Relaxed point defects in HfSnPd (F-43m)

Each is one defect in a periodic cell, named by the atoms that it adds and removes. Nearby atoms may have rearranged, and its site needn't be the most stable one. Unless it was free, the lattice is the bulk crystal's, which may come from another functional.

One Sn vacancy (Hf20Pd20Sn19), relaxed in r2SCAN:
59
Lattice="-3.1617 6.3234 9.4851 9.4851 6.3234 3.1617 3.1617 6.3234 -9.4851" pbc="T T T"
Pd 4.743 7.936 -7.907
Sn 3.173 6.339 -6.309
Pd 11.087 11.077 -4.74
Hf 3.16 6.322 -3.159
Sn 6.31 6.334 -3.163
Sn 3.162 9.462 -3.154
Hf 6.32 9.481 -3.153
Sn 9.493 9.508 -3.162
Sn 6.337 12.631 -3.173
Hf 9.488 12.648 -3.16
Pd 1.58 4.739 -1.588
Pd 4.74 7.893 -1.56
Pd 1.589 11.074 -1.579
Pd 7.905 11.062 -1.574
Pd 11.059 14.232 -1.58
Hf 0.024 0.023 0.018
Hf 3.165 3.158 -0.008
Sn 3.148 6.308 0.011
Hf 6.305 6.3 0.024
Sn 0.007 9.488 0.001
Hf 3.163 9.485 0.013
Sn 6.323 9.482 0.007
Hf 9.485 9.478 0
Hf 6.325 12.645 -0.002
Sn 9.485 12.647 0
Sn 3.175 12.657 0.001
Hf 9.485 15.815 0
Pd 4.746 4.711 1.582
Pd 1.586 7.896 1.587
Pd 7.902 7.896 1.589
Pd 4.737 11.074 1.586
Pd 7.911 14.232 1.58
Sn 0.001 6.313 3.148
Sn 6.312 12.662 3.148
Hf -0.008 3.166 3.159
Hf 3.162 6.258 3.162
Sn 6.322 6.313 3.175
Hf 0.013 9.486 3.161
Sn 3.162 9.485 3.162
Hf 6.31 9.486 3.163
Sn 9.477 9.508 3.162
Hf 9.483 12.648 3.16
Hf 3.162 12.712 3.162
Hf 6.332 15.813 3.165
Pd 1.578 4.711 4.742
Pd -1.579 7.896 4.734
Pd 4.737 7.896 4.737
Pd 1.587 11.074 4.737
Pd 7.883 11.077 4.74
Pd 4.742 14.259 4.746
Hf 0.018 6.3 6.299
Sn 0.001 9.482 6.316
Hf 3.161 9.485 6.31
Sn 6.316 9.488 6.323
Hf 6.299 12.67 6.305
Pd 1.584 7.893 7.883
Pd 4.734 11.074 7.902
Sn 3.161 9.462 9.477
Sn 6.323 12.647 9.485
